Relaxed point defects in In2GeCdN4 (I-4)

Each is one defect in a periodic cell, named by the atoms that it adds and removes. Nearby atoms may have rearranged, and its site needn't be the most stable one. Unless it was free, the lattice is the bulk crystal's, which may come from another functional.

One interstitial Cd atom (Cd9Ge8In16N32, charge +2), relaxed in r2SCAN:
65
Lattice="-9.6695 0 0 0 -9.6695 0 -4.8347 -4.8347 9.7993" pbc="T T T"
N -1.097 -6.375 0.937
N -3.738 -3.275 0.906
N -3.526 -8.33 1.038
N -1.29 -1.333 1.046
N -8.368 -8.293 1.083
N -6.134 -6.212 1.057
Cd -2.436 -4.839 1.051
N -8.349 -3.446 1.056
N -6.119 -1.361 1.078
Cd -7.243 -9.665 2.424
Cd -2.406 -9.662 2.434
In -4.838 -7.291 2.372
Cd -7.241 -4.828 2.43
In -9.641 -2.37 2.375
In -9.616 -7.266 2.489
In -4.865 -2.392 2.48
Cd -2.395 -4.833 3.634
N -8.613 -10.783 3.771
N -3.784 -10.776 3.801
N -10.695 -8.557 3.804
N -5.869 -8.546 3.766
N -8.58 -5.947 3.817
N -5.896 -3.713 3.811
N -3.937 -6.132 3.915
N -10.532 -3.527 3.923
In -7.262 -12.057 4.868
Ge -9.616 -9.661 4.885
Ge -4.863 -9.669 4.878
In -7.216 -7.276 4.871
Ge -4.934 -4.858 4.939
Ge -9.54 -4.805 4.948
In -12.057 -11.921 4.957
In -12.091 -7.411 4.959
N -10.821 -5.849 5.891
N -3.659 -3.813 5.888
N -10.73 -10.658 6.025
N -5.977 -10.716 5.968
N -3.76 -8.666 6.021
N -8.505 -8.611 5.974
N -5.994 -5.919 6.018
N -8.488 -3.734 6.027
Cd -4.804 -12.095 7.264
In -12.086 -9.666 7.317
In -7.238 -9.665 7.332
Cd -9.668 -7.228 7.274
In -12.075 -4.83 7.317
In -7.234 -4.826 7.316
Cd -9.642 -12.062 7.379
Cd -4.844 -7.26 7.377
N -6.139 -13.257 8.618
N -13.067 -11.018 8.626
N -11.099 -8.306 8.612
N -8.327 -6.064 8.618
N -11.024 -13.23 8.68
N -13.133 -6.095 8.678
N -8.251 -10.921 8.774
N -6.222 -8.409 8.772
Ge -7.204 -12.224 9.71
In -14.31 -9.683 9.697
In -9.862 -9.649 9.676
Ge -7.27 -7.113 9.708
In -14.466 -14.48 9.778
Ge -12.073 -12.127 9.774
Ge -12.082 -7.202 9.771
In -9.686 -4.852 9.77

One interstitial Ge atom (Cd8Ge9In16N32, charge +4), loosely relaxed in r2SCAN:
65
Lattice="-9.6695 0 0 0 -9.6695 0 -4.8347 -4.8347 9.7993" pbc="T T T"
In -4.86 -9.665 0.014
In -9.677 -9.307 0.039
Ge -7.198 -7.267 0.022
Ge -2.49 -7.264 0.022
In -0.017 -5.223 0.033
In -4.828 -4.869 0.017
Ge -7.049 -2.433 0.032
Ge -2.635 -2.428 0.03
N -8.523 -3.402 0.96
N -1.164 -1.456 0.958
N -3.576 -8.338 1.1
N -6.113 -6.194 1.102
N -3.594 -3.49 1.148
N -8.331 -8.222 1.183
N -1.358 -6.309 1.185
N -6.094 -1.367 1.151
Cd -7.254 -9.675 2.498
Cd -2.432 -9.632 2.486
In -4.843 -7.264 2.474
Cd -7.259 -4.892 2.479
Cd -2.437 -4.852 2.497
In -4.842 -2.43 2.525
In -9.679 -7.267 2.563
In -9.679 -2.428 2.694
N -3.755 -10.817 3.803
N -10.701 -8.602 3.838
N -5.875 -8.544 3.83
N -3.809 -5.988 3.833
N -8.656 -5.932 3.836
N -5.93 -3.714 3.8
N -8.584 -10.793 3.877
N -10.772 -3.739 3.874
Ge -4.823 -9.696 4.873
In -12.062 -7.265 4.871
In -7.294 -7.267 4.867
Ge -4.86 -4.834 4.872
In -12.106 -12.084 4.96
Ge -9.663 -9.694 4.966
Ge -9.691 -4.838 4.963
In -7.248 -2.448 4.958
N -6.057 -5.828 5.947
N -10.791 -10.74 6.033
N -5.948 -10.712 5.983
N -3.637 -8.695 5.953
N -8.524 -8.622 6.018
N -10.837 -5.902 6.017
N -8.57 -3.783 6.03
N -3.743 -3.813 5.985
Cd -4.852 -7.266 6.906
Cd -4.844 -12.096 7.292
In -7.238 -9.7 7.319
Cd -9.681 -7.263 7.314
In -12.123 -4.831 7.321
Cd -9.681 -12.098 7.399
In -12.072 -9.692 7.364
In -7.287 -4.831 7.361
N -11.084 -13.286 8.726
N -6.269 -13.159 8.682
N -13.089 -11.037 8.683
N -8.276 -10.913 8.725
N -11.007 -8.411 8.716
N -8.347 -6.119 8.711
N -6.132 -8.36 8.827
N -13.224 -6.175 8.825
Ge -4.843 -7.264 9.645

One interstitial Ge atom (Cd8Ge9In16N32, charge +2), loosely relaxed in r2SCAN:
65
Lattice="-9.6695 0 0 0 -9.6695 0 -4.8347 -4.8347 9.7993" pbc="T T T"
N -1.332 -6.2 0.935
N -3.549 -3.49 0.942
Ge -1.818 -4.374 1.044
N -1.317 -1.295 1.029
N -3.554 -8.301 1.05
N -8.404 -8.247 1.085
N -6.139 -6.213 1.061
N -8.269 -3.403 1.097
N -6.034 -1.368 1.091
Cd -7.263 -9.681 2.401
Cd -2.433 -9.645 2.441
In -4.863 -7.29 2.397
In -9.7 -7.191 2.43
In -9.729 -2.457 2.376
Cd -7.23 -4.845 2.463
In -4.804 -2.465 2.457
Cd -2.424 -4.865 3.45
N -8.652 -10.811 3.717
N -3.796 -10.795 3.796
N -5.899 -8.557 3.77
N -10.71 -8.527 3.773
N -8.631 -5.942 3.807
N -5.874 -3.728 3.82
N -3.942 -6.132 3.927
N -10.606 -3.54 4.024
Ge -9.633 -9.668 4.833
In -7.282 -2.397 4.829
Ge -4.882 -9.683 4.871
In -7.255 -7.273 4.859
In -12.112 -11.964 4.989
In -12.105 -7.399 4.959
Ge -4.928 -4.874 4.966
Ge -9.59 -4.82 4.973
N -8.519 -8.634 5.949
N -10.834 -5.885 5.932
N -3.708 -3.822 5.95
N -10.752 -10.655 5.973
N -6.003 -10.726 5.952
N -3.771 -8.681 6.032
N -6.007 -5.947 6.042
N -8.477 -3.759 6.007
Cd -9.695 -12.1 7.303
Cd -4.858 -12.084 7.284
In -7.273 -9.699 7.322
In -12.021 -9.645 7.299
Cd -9.679 -7.273 7.268
In -12.099 -4.855 7.325
In -7.223 -4.79 7.326
Cd -4.839 -7.278 7.396
N -13.031 -11.042 8.579
N -8.367 -6.054 8.596
N -11.045 -13.247 8.675
N -6.178 -13.213 8.673
N -8.332 -10.973 8.666
N -11.042 -8.356 8.676
N -13.131 -6.121 8.717
N -6.281 -8.495 8.88
Ge -7.301 -12.143 9.703
In -9.739 -9.714 9.716
In -14.091 -9.643 9.666
Ge -7.31 -7.041 9.692
In -14.479 -14.459 9.785
In -9.683 -14.477 9.776
Ge -12.059 -12.13 9.775
Ge -12.011 -7.198 9.793

One interstitial In atom (Cd8Ge8In17N32, charge +3), loosely relaxed in r2SCAN:
65
Lattice="-9.6695 0 0 0 -9.6695 0 -4.8347 -4.8347 9.7993" pbc="T T T"
In -2.429 -4.83 0.704
N -1.126 -6.351 0.942
N -3.733 -3.304 0.903
N -3.54 -8.355 1.051
N -8.401 -8.29 1.078
N -6.173 -6.236 1.073
N -8.333 -3.438 1.074
N -6.11 -1.378 1.075
N -1.296 -1.316 1.054
Cd -7.255 -9.671 2.409
In -4.856 -7.304 2.375
In -9.646 -2.369 2.374
Cd -2.415 -9.668 2.467
In -9.628 -7.268 2.504
Cd -7.248 -4.834 2.466
In -4.87 -2.404 2.495
Cd -2.405 -4.849 3.388
N -8.622 -10.784 3.762
N -3.788 -10.793 3.81
N -5.885 -8.559 3.757
N -10.713 -8.549 3.814
N -8.595 -5.953 3.826
N -5.897 -3.72 3.82
N -3.923 -6.111 3.871
N -10.572 -3.569 3.869
In -12.063 -11.976 4.943
Ge -9.631 -9.669 4.875
Ge -4.87 -9.675 4.868
In -7.22 -7.279 4.865
Ge -4.91 -4.861 4.933
Ge -9.582 -4.814 4.938
In -7.277 -2.395 4.857
In -12.106 -7.371 4.952
N -10.832 -5.852 5.899
N -3.668 -3.817 5.899
N -10.733 -10.688 6.005
N -5.984 -10.726 5.96
N -8.519 -8.615 5.966
N -3.782 -8.649 6.004
N -5.978 -5.936 6.009
N -8.526 -3.726 6.012
Cd -4.814 -12.102 7.253
In -12.097 -9.673 7.257
In -7.248 -9.673 7.29
Cd -9.68 -7.233 7.261
In -12.086 -4.838 7.312
In -7.243 -4.825 7.267
Cd -9.659 -12.06 7.389
Cd -4.852 -7.274 7.39
N -6.157 -13.269 8.601
N -13.044 -11.04 8.594
N -11.141 -8.299 8.581
N -8.334 -6.053 8.592
N -11.024 -13.245 8.682
N -13.154 -6.097 8.681
N -8.243 -10.884 8.845
N -6.26 -8.459 8.847
Ge -7.214 -12.291 9.723
In -14.196 -9.701 9.707
In -9.996 -9.647 9.688
Ge -7.284 -7.044 9.712
In -14.476 -14.478 9.768
Ge -12.084 -12.154 9.769
Ge -12.092 -7.192 9.766
In -9.696 -4.865 9.767

One interstitial In atom (Cd8Ge8In17N32, charge +1), loosely relaxed in r2SCAN:
65
Lattice="-9.6695 0 0 0 -9.6695 0 -4.8347 -4.8347 9.7993" pbc="T T T"
Ge -2.49 -7.265 0.028
In -4.841 -4.813 0.013
Ge -7.29 -2.394 0.023
In -4.872 -9.667 0.122
In -0.925 -3.762 0.926
N -8.394 -8.239 1.025
N -6.116 -6.218 1.069
N -1.319 -6.175 1.114
N -3.515 -3.407 1.085
N -1.305 -1.424 1.069
N -3.541 -8.311 1.159
N -8.449 -3.371 1.175
N -6.156 -1.396 1.152
Cd -7.203 -9.557 2.427
Cd -7.277 -4.826 2.414
Cd -2.398 -9.683 2.493
In -4.877 -7.272 2.467
In -9.641 -7.244 2.482
In -4.847 -2.411 2.495
Cd -2.6 -4.896 2.673
In -9.484 -2.108 2.685
N -10.668 -3.644 3.692
N -3.801 -10.785 3.842
N -10.687 -8.534 3.816
N -8.592 -5.956 3.812
N -5.885 -3.728 3.813
N -5.888 -8.508 3.872
N -3.874 -6.05 3.873
N -8.443 -10.6 3.955
In -12.06 -12.052 4.896
In -7.18 -12.057 4.928
Ge -4.829 -9.642 4.931
In -12.084 -7.27 4.904
Ge -4.87 -4.86 4.922
Ge -9.646 -4.807 4.853
Ge -9.625 -9.569 4.973
In -7.248 -7.218 4.964
N -10.813 -5.835 5.907
N -3.636 -3.847 5.903
N -8.548 -3.726 5.925
N -10.74 -10.698 5.953
N -5.938 -10.681 6.05
N -3.69 -8.608 6.015
N -8.544 -8.538 6.085
N -5.975 -5.85 6.059
Cd -4.849 -12.246 7.163
Cd -9.671 -12.08 7.342
In -11.997 -9.623 7.291
Cd -9.767 -7.193 7.34
In -12.06 -4.843 7.333
In -7.285 -4.737 7.317
In -7.269 -9.655 7.379
Cd -4.833 -7.271 7.385
N -12.785 -11.3 8.345
N -8.457 -5.933 8.623
N -10.923 -13.333 8.698
N -6.206 -13.168 8.736
N -8.317 -10.948 8.736
N -6.378 -8.216 8.689
N -13.129 -6.102 8.708
N -11.069 -8.371 8.758
In -4.637 -10.49 9.379
Ge -7.486 -7.032 9.665
Ge -11.927 -12.206 9.755
In -4.837 -4.834 9.78

N in place of one Cd atom (Cd7Ge8In16N33, charge +1), loosely relaxed in r2SCAN:
64
Lattice="-9.6695 0 0 0 -9.6695 0 -4.8347 -4.8347 9.7993" pbc="T T T"
In -0.056 -9.653 0.044
Ge -7.243 -7.238 0.011
Ge -7.251 -2.44 0.027
N -8.375 -8.295 1.09
N -3.554 -8.302 1.071
N -6.094 -6.195 1.064
N -1.281 -6.211 1.071
N -8.404 -3.476 1.115
N -3.541 -3.459 1.104
N -6.135 -1.378 1.115
N -1.299 -1.379 1.109
Cd -2.449 -9.692 2.413
In -4.849 -7.264 2.405
In -9.672 -7.247 2.42
Cd -7.176 -4.812 2.391
Cd -2.415 -4.847 2.409
In -9.665 -2.386 2.424
In -4.825 -2.417 2.45
Cd -7.245 -9.661 2.453
N -8.63 -10.817 3.807
N -3.787 -10.813 3.833
N -10.697 -8.538 3.792
N -5.851 -8.538 3.81
N -8.581 -5.986 3.785
N -3.76 -5.975 3.811
N -10.715 -3.73 3.823
N -5.856 -3.711 3.832
In -2.596 -7.49 4.721
Ge -9.389 -4.636 4.68
In -12.069 -12.068 4.92
In -7.201 -12.032 4.892
Ge -9.646 -9.668 4.91
Ge -4.861 -9.701 4.913
In -7.232 -7.282 4.934
Ge -4.821 -4.857 4.907
N -8.538 -8.61 5.937
N -10.791 -10.709 5.985
N -5.99 -10.692 6.029
N -3.735 -8.677 6.029
N -5.948 -5.889 5.987
N -8.491 -3.77 6.003
N -3.645 -3.828 5.982
N -10.617 -6.193 6.329
N -10.018 -6.921 6.986
Cd -9.665 -12.069 7.363
Cd -4.852 -12.064 7.352
In -12.034 -9.646 7.374
In -7.327 -9.589 7.361
Cd -4.846 -7.273 7.368
In -7.251 -4.903 7.374
In -12.266 -4.739 7.542
N -11.014 -13.221 8.727
N -6.212 -13.213 8.691
N -13.115 -10.974 8.692
N -8.304 -10.944 8.705
N -11.093 -8.384 8.748
N -6.208 -8.386 8.726
N -8.28 -6.116 8.73
N -13.186 -6.147 8.77
In -9.662 -9.595 9.739
Ge -7.261 -12.085 9.783
In -4.824 -9.677 9.775
Ge -7.268 -7.247 9.789
In -9.657 -4.903 9.778

N in place of one Cd atom (Cd7Ge8In16N33, charge +3), loosely relaxed in r2SCAN:
64
Lattice="-9.6695 0 0 0 -9.6695 0 -4.8347 -4.8347 9.7993" pbc="T T T"
In -5.01 -9.481 0.11
In -4.682 -5.041 0.109
Ge -2.283 -2.651 0.169
Ge -7.455 -2.171 0.201
N -8.417 -8.281 1.032
N -1.29 -6.232 1.031
N -3.565 -8.303 1.086
N -6.135 -6.209 1.087
N -8.384 -3.466 1.076
N -3.603 -3.501 1.108
N -1.325 -1.385 1.07
N -6.107 -1.347 1.112
In -9.689 -7.255 2.442
Cd -2.447 -9.671 2.48
Cd -7.314 -9.576 2.499
In -4.847 -7.257 2.526
Cd -2.403 -4.943 2.491
Cd -7.255 -4.844 2.481
In -9.701 -2.433 2.504
In -4.852 -2.429 2.502
N -8.634 -10.8 3.768
N -3.809 -10.802 3.818
N -10.725 -8.558 3.774
N -5.91 -8.534 3.829
N -8.647 -5.961 3.775
N -3.786 -5.991 3.847
N -10.753 -3.741 3.778
N -5.891 -3.722 3.822
In -7.252 -12.05 4.864
Ge -4.859 -9.667 4.899
Ge -9.659 -9.646 4.884
In -12.003 -7.251 4.943
In -7.36 -7.274 4.929
Ge -9.707 -4.879 4.894
Ge -4.844 -4.857 4.909
In -2.455 -2.476 4.865
N -10.792 -10.76 5.915
N -8.582 -3.755 5.918
N -5.97 -10.71 6.002
N -8.606 -8.615 5.988
N -3.714 -8.591 5.973
N -10.755 -5.908 6.019
N -6.001 -5.926 5.975
N -3.736 -3.806 6.011
In -12.147 -9.793 7.15
In -7.256 -4.753 7.169
Cd -9.687 -12.093 7.301
Cd -4.86 -12.095 7.344
In -7.33 -9.652 7.28
Cd -4.858 -7.259 7.329
In -12.048 -4.862 7.291
N -9.635 -7.212 8.347
N -10.484 -8.022 8.445
N -8.753 -6.417 8.492
N -6.289 -13.31 8.675
N -11.098 -13.177 8.659
N -8.272 -11.011 8.653
N -13.089 -10.879 8.681
N -6.23 -8.419 8.687
N -13.155 -6.099 8.689
In -4.885 -14.484 9.771
Ge -12.11 -12.064 9.772
Ge -7.258 -12.125 9.767
In -4.831 -9.696 9.765

N in place of one Cd atom (Cd7Ge8In16N33, charge -1), loosely relaxed in r2SCAN:
64
Lattice="-9.6695 0 0 0 -9.6695 0 -4.8347 -4.8347 9.7993" pbc="T T T"
Ge -7.196 -2.295 0.025
In -4.744 -4.907 0.091
Ge -2.446 -2.528 0.071
N -8.408 -8.277 1.016
N -3.569 -8.309 1.042
N -1.284 -6.219 1.001
N -8.33 -3.452 0.982
N -1.331 -1.367 1.021
N -6.127 -6.221 1.094
N -3.54 -3.518 1.21
N -6.131 -1.3 1.185
Cd -2.445 -9.679 2.431
In -9.677 -7.242 2.402
Cd -7.243 -4.796 2.427
In -9.66 -2.431 2.374
Cd -7.289 -9.586 2.488
In -4.819 -7.264 2.471
Cd -2.382 -4.917 2.496
In -4.843 -2.404 2.496
N -8.638 -10.836 3.734
N -10.733 -8.544 3.732
N -8.638 -5.927 3.732
N -3.794 -10.781 3.837
N -5.857 -8.52 3.828
N -3.798 -5.986 3.849
N -10.72 -3.674 3.757
N -5.891 -3.702 3.829
Ge -9.655 -9.66 4.82
In -2.417 -12.08 4.897
In -7.253 -12.047 4.908
Ge -4.828 -9.646 4.942
In -12.004 -7.241 4.936
In -7.31 -7.231 4.868
Ge -9.69 -4.833 4.861
Ge -4.854 -4.839 4.925
N -8.534 -8.634 5.824
N -10.783 -10.688 5.944
N -8.555 -3.772 5.937
N -5.987 -10.666 6.029
N -3.663 -8.596 6.021
N -10.747 -5.87 5.962
N -6.016 -5.889 6.002
N -3.716 -3.781 5.995
Cd -9.674 -12.082 7.302
Cd -4.854 -12.072 7.348
In -7.4 -9.558 7.306
In -11.906 -9.528 7.332
Cd -4.843 -7.24 7.343
In -7.454 -4.964 7.314
In -12.024 -4.859 7.28
N -9.387 -7.639 8.264
N -6.303 -13.315 8.632
N -13.039 -10.86 8.636
N -11.063 -13.191 8.667
N -8.304 -10.96 8.676
N -6.25 -8.378 8.699
N -13.09 -6.103 8.679
N -10.659 -8.108 8.753
N -8.737 -6.51 8.763
Ge -7.266 -12.115 9.734
In -4.826 -9.664 9.711
In -4.848 -4.836 9.729
In -9.757 -14.468 9.794
Ge -12.089 -12.058 9.757

N in place of one Cd atom (Cd7Ge8In16N33, charge +2, atomic moments summing to 0.7 μB), loosely relaxed in r2SCAN:
64
Lattice="-9.6695 0 0 0 -9.6695 0 -4.8347 -4.8347 9.7993" pbc="T T T"
In -4.96 -9.555 0.098
In -4.717 -4.913 0.073
Ge -2.468 -2.602 0.071
Ge -7.31 -2.269 0.102
N -8.395 -8.302 1.024
N -1.279 -6.237 1.028
N -8.352 -3.476 1.023
N -1.369 -1.391 0.987
N -3.557 -8.312 1.08
N -6.115 -6.205 1.066
N -3.542 -3.548 1.243
N -6.104 -1.351 1.154
Cd -2.439 -9.711 2.442
In -9.675 -7.268 2.415
Cd -7.234 -4.833 2.441
In -9.709 -2.409 2.385
Cd -7.299 -9.608 2.507
In -4.859 -7.256 2.479
Cd -2.378 -4.944 2.516
In -4.836 -2.444 2.533
N -10.722 -8.57 3.749
N -8.656 -10.838 3.76
N -3.79 -10.8 3.842
N -5.875 -8.543 3.834
N -8.624 -5.971 3.757
N -3.822 -5.998 3.847
N -10.713 -3.682 3.771
N -5.908 -3.729 3.847
Ge -9.632 -4.804 4.801
In -7.266 -12.076 4.898
Ge -9.653 -9.656 4.874
Ge -4.841 -9.681 4.932
In -7.317 -7.278 4.918
In -2.428 -7.332 4.853
Ge -4.865 -4.86 4.938
In -2.423 -2.425 4.912
N -10.933 -5.773 5.799
N -10.787 -10.704 5.966
N -5.989 -10.714 6.005
N -8.605 -8.602 5.955
N -3.698 -8.616 6.028
N -6.02 -5.915 6.019
N -8.577 -3.805 5.971
N -3.71 -3.81 6.002
Cd -9.681 -12.08 7.319
Cd -4.845 -12.077 7.344
In -11.971 -9.584 7.307
In -7.355 -9.64 7.286
In -12.072 -4.851 7.344
In -7.375 -4.907 7.31
Cd -4.873 -7.274 7.356
N -9.852 -7.032 8.202
N -8.701 -6.542 8.641
N -6.29 -13.305 8.652
N -11.06 -13.205 8.676
N -8.29 -10.989 8.677
N -13.048 -10.868 8.658
N -6.268 -8.422 8.691
N -10.488 -8.079 8.679
N -13.126 -6.131 8.691
In -4.844 -9.688 9.73
Ge -12.089 -12.062 9.767
Ge -7.26 -12.118 9.759
In -4.877 -4.837 9.751

N in place of one Ge atom (Cd8Ge7In16N33, charge +1), loosely relaxed in r2SCAN:
64
Lattice="-9.6695 0 0 0 -9.6695 0 -4.8347 -4.8347 9.7993" pbc="T T T"
Ge -2.409 -7.267 0.011
In -4.835 -4.834 0.039
Ge -7.26 -2.4 0.015
N -8.376 -8.31 1.059
N -3.523 -8.32 1.122
N -1.256 -6.253 1.122
N -6.126 -6.21 1.114
N -3.547 -3.453 1.111
N -8.421 -3.409 1.126
N -1.299 -1.353 1.058
N -6.151 -1.34 1.127
Cd -7.307 -9.66 2.497
Cd -2.362 -9.665 2.496
In -9.636 -7.335 2.488
In -4.83 -7.258 2.466
Cd -7.273 -4.821 2.455
Cd -2.399 -4.841 2.454
In -4.84 -2.406 2.466
In -9.713 -2.331 2.488
N -3.781 -10.784 3.817
N -5.89 -8.552 3.818
N -8.642 -5.978 3.808
N -3.76 -5.987 3.83
N -10.695 -3.689 3.809
N -5.909 -3.679 3.829
N -8.832 -10.572 4.006
N -10.517 -8.756 3.996
In -12.035 -12.036 4.86
In -7.303 -12.034 4.932
N -9.66 -9.676 4.906
Ge -4.834 -9.669 4.907
In -12.034 -7.305 4.93
In -7.305 -7.302 4.863
Ge -9.667 -4.835 4.898
Ge -4.833 -4.835 4.902
N -10.581 -10.51 5.793
N -8.765 -8.829 5.789
N -5.984 -10.694 5.991
N -3.688 -8.64 5.991
N -10.79 -5.887 5.983
N -5.993 -5.906 5.967
N -8.551 -3.778 5.985
N -3.679 -3.759 5.971
Cd -4.823 -12.063 7.341
Cd -9.673 -12.03 7.3
In -7.338 -9.705 7.312
In -12.001 -9.628 7.313
Cd -9.673 -7.305 7.299
Cd -4.845 -7.268 7.339
In -12.079 -4.83 7.337
In -7.258 -4.837 7.336
N -11.015 -13.189 8.676
N -6.212 -13.209 8.687
N -8.316 -10.968 8.736
N -13.079 -10.925 8.674
N -11.027 -8.368 8.742
N -6.256 -8.411 8.674
N -8.324 -6.152 8.672
N -13.127 -6.127 8.688
Ge -12.069 -12.079 9.791
In -4.834 -9.669 9.795
Ge -7.267 -7.26 9.788
In -9.668 -4.835 9.797
In -4.835 -4.833 9.754

N in place of one In atom (Cd8Ge8In15N33, charge +2, atomic moments summing to 1.4 μB), loosely relaxed in r2SCAN:
64
Lattice="-9.6695 0 0 0 -9.6695 0 -4.8347 -4.8347 9.7993" pbc="T T T"
Ge -7.26 -2.423 0.021
Ge -2.414 -2.433 0.038
N -8.279 -8.419 0.901
N -1.403 -6.115 0.892
N -3.559 -8.32 1.08
N -6.138 -6.215 1.077
N -8.384 -3.477 1.129
N -3.55 -3.481 1.107
N -6.135 -1.367 1.099
N -1.307 -1.351 1.14
Cd -7.273 -9.65 2.438
In -4.852 -7.273 2.42
Cd -7.285 -4.898 2.423
Cd -2.394 -4.893 2.43
In -4.836 -2.421 2.445
Cd -2.366 -9.565 2.467
In -9.67 -2.41 2.458
N -10.003 -7.063 3.462
N -8.6 -10.801 3.808
N -3.748 -10.776 3.769
N -5.859 -8.575 3.781
N -10.409 -8.259 3.779
N -3.836 -5.952 3.76
N -10.736 -3.717 3.787
N -5.934 -3.746 3.771
N -8.949 -6.42 3.873
Ge -4.825 -9.697 4.875
In -7.208 -7.377 4.929
Ge -9.806 -4.805 4.947
Ge -4.866 -4.842 4.872
In -7.237 -2.434 4.879
In -2.438 -2.415 4.871
Ge -9.518 -9.673 4.96
In -2.572 -7.14 4.968
N -10.802 -10.655 5.898
N -5.992 -5.915 5.941
N -8.542 -3.868 5.913
N -5.957 -10.728 5.97
N -3.703 -8.628 5.964
N -10.856 -5.895 6.025
N -3.718 -3.807 5.956
N -8.476 -8.653 6.102
Cd -9.675 -12.082 7.263
Cd -4.837 -12.104 7.335
In -12.061 -9.645 7.32
In -7.279 -4.902 7.316
In -7.187 -9.713 7.42
Cd -9.674 -7.262 7.378
Cd -4.86 -7.264 7.363
In -12.147 -4.826 7.388
N -6.246 -13.251 8.645
N -13.101 -10.959 8.649
N -10.998 -13.226 8.662
N -8.346 -10.984 8.682
N -11.059 -8.383 8.724
N -8.285 -6.151 8.726
N -13.163 -6.138 8.732
N -6.174 -8.393 8.763
Ge -7.314 -12.155 9.722
Ge -12.032 -12.062 9.71
In -14.425 -9.683 9.788
In -9.667 -9.659 9.797
In -9.67 -4.871 9.793
In -4.919 -4.856 9.769

N in place of one In atom (Cd8Ge8In15N33, charge -2), loosely relaxed in r2SCAN:
64
Lattice="-9.6695 0 0 0 -9.6695 0 -4.8347 -4.8347 9.7993" pbc="T T T"
In -0.034 -9.571 0.03
Ge -7.292 -2.435 0.024
Ge -2.409 -2.415 0.014
In -9.68 -4.97 0.075
N -8.376 -8.27 0.972
N -3.571 -8.315 1.063
N -1.323 -6.281 1.059
N -6.135 -6.21 1.055
N -8.394 -3.526 1.127
N -3.56 -3.46 1.079
N -6.167 -1.373 1.1
N -1.298 -1.336 1.116
Cd -7.367 -9.551 2.386
Cd -2.318 -9.513 2.442
In -4.848 -7.257 2.403
Cd -2.388 -4.926 2.363
In -9.682 -2.432 2.432
In -4.853 -2.415 2.424
Cd -7.377 -5.021 2.465
N -9.31 -7.519 3.47
N -3.74 -10.758 3.74
N -5.944 -3.757 3.74
N -8.638 -10.792 3.794
N -5.873 -8.565 3.766
N -3.832 -5.945 3.769
N -10.752 -3.738 3.776
N -10.411 -8.147 3.912
N -8.913 -6.29 3.861
In -7.262 -2.433 4.845
Ge -4.824 -9.679 4.853
In -2.476 -7.158 4.899
Ge -9.832 -4.879 4.931
Ge -4.864 -4.824 4.867
In -2.444 -2.426 4.86
Ge -9.593 -9.686 4.95
In -7.163 -7.346 4.961
N -10.84 -10.674 5.919
N -5.97 -10.72 5.938
N -3.7 -8.612 5.935
N -8.555 -3.878 5.877
N -5.961 -5.877 5.979
N -3.735 -3.782 5.957
N -8.498 -8.644 6.053
N -10.898 -5.87 6.091
Cd -9.671 -12.104 7.251
Cd -4.859 -12.087 7.343
In -12.1 -9.646 7.331
In -7.287 -4.859 7.325
In -7.2 -9.694 7.399
Cd -9.685 -7.261 7.365
Cd -4.842 -7.271 7.372
In -12.179 -4.807 7.415
N -10.99 -13.207 8.641
N -6.273 -13.22 8.648
N -13.117 -10.952 8.645
N -8.359 -10.976 8.646
N -11.071 -8.377 8.713
N -13.19 -6.142 8.746
N -8.301 -6.138 8.709
N -6.176 -8.395 8.757
Ge -12.094 -12.113 9.747
Ge -7.271 -12.069 9.778
In -9.682 -9.669 9.78
In -9.701 -4.854 9.792

N in place of one In atom (Cd8Ge8In15N33, charge +3, atomic moments summing to 0.7 μB), loosely relaxed in r2SCAN:
64
Lattice="-9.6695 0 0 0 -9.6695 0 -4.8347 -4.8347 9.7993" pbc="T T T"
In -9.676 -4.931 0.047
Ge -7.287 -2.416 0.013
Ge -2.418 -2.434 0.02
N -8.295 -8.386 0.938
N -3.588 -8.288 1.035
N -6.125 -6.205 1.045
N -1.24 -6.308 1.051
N -8.431 -3.477 1.094
N -3.532 -3.481 1.112
N -6.158 -1.367 1.097
N -1.298 -1.351 1.111
Cd -2.492 -9.644 2.334
Cd -7.196 -4.803 2.314
Cd -7.283 -9.631 2.426
In -4.848 -7.253 2.39
Cd -2.346 -4.967 2.358
In -9.69 -2.414 2.434
In -4.835 -2.42 2.415
N -9.687 -7.355 3.535
N -8.876 -6.496 3.611
N -10.475 -8.256 3.686
N -3.855 -5.918 3.74
N -8.608 -10.816 3.8
N -3.759 -10.777 3.761
N -5.835 -8.582 3.755
N -10.768 -3.704 3.784
N -5.939 -3.718 3.766
Ge -4.807 -9.692 4.867
Ge -4.882 -4.819 4.856
In -7.213 -2.424 4.882
In -2.49 -2.408 4.867
In -7.06 -7.435 5.017
In -2.631 -7.086 4.986
Ge -9.491 -9.852 5.071
Ge -9.912 -4.614 5.097
N -10.842 -10.702 5.948
N -8.528 -3.818 5.95
N -5.961 -10.698 5.96
N -8.515 -8.627 6.025
N -3.693 -8.62 5.96
N -10.847 -5.893 6.016
N -6 -5.881 5.956
N -3.737 -3.803 5.951
Cd -4.852 -12.088 7.346
Cd -9.669 -12.077 7.373
In -7.181 -9.702 7.424
In -12.089 -9.632 7.358
Cd -9.68 -7.26 7.387
Cd -4.848 -7.261 7.403
In -7.279 -4.882 7.359
In -12.195 -4.808 7.409
N -6.253 -13.223 8.642
N -11.036 -13.227 8.667
N -13.122 -10.952 8.651
N -8.322 -10.962 8.677
N -11.062 -8.367 8.726
N -6.183 -8.382 8.744
N -13.184 -6.12 8.741
N -8.306 -6.148 8.724
Ge -12.067 -12.051 9.724
In -4.926 -14.46 9.792
Ge -7.234 -12.079 9.786
In -9.643 -9.647 9.778
In -9.696 -4.857 9.78
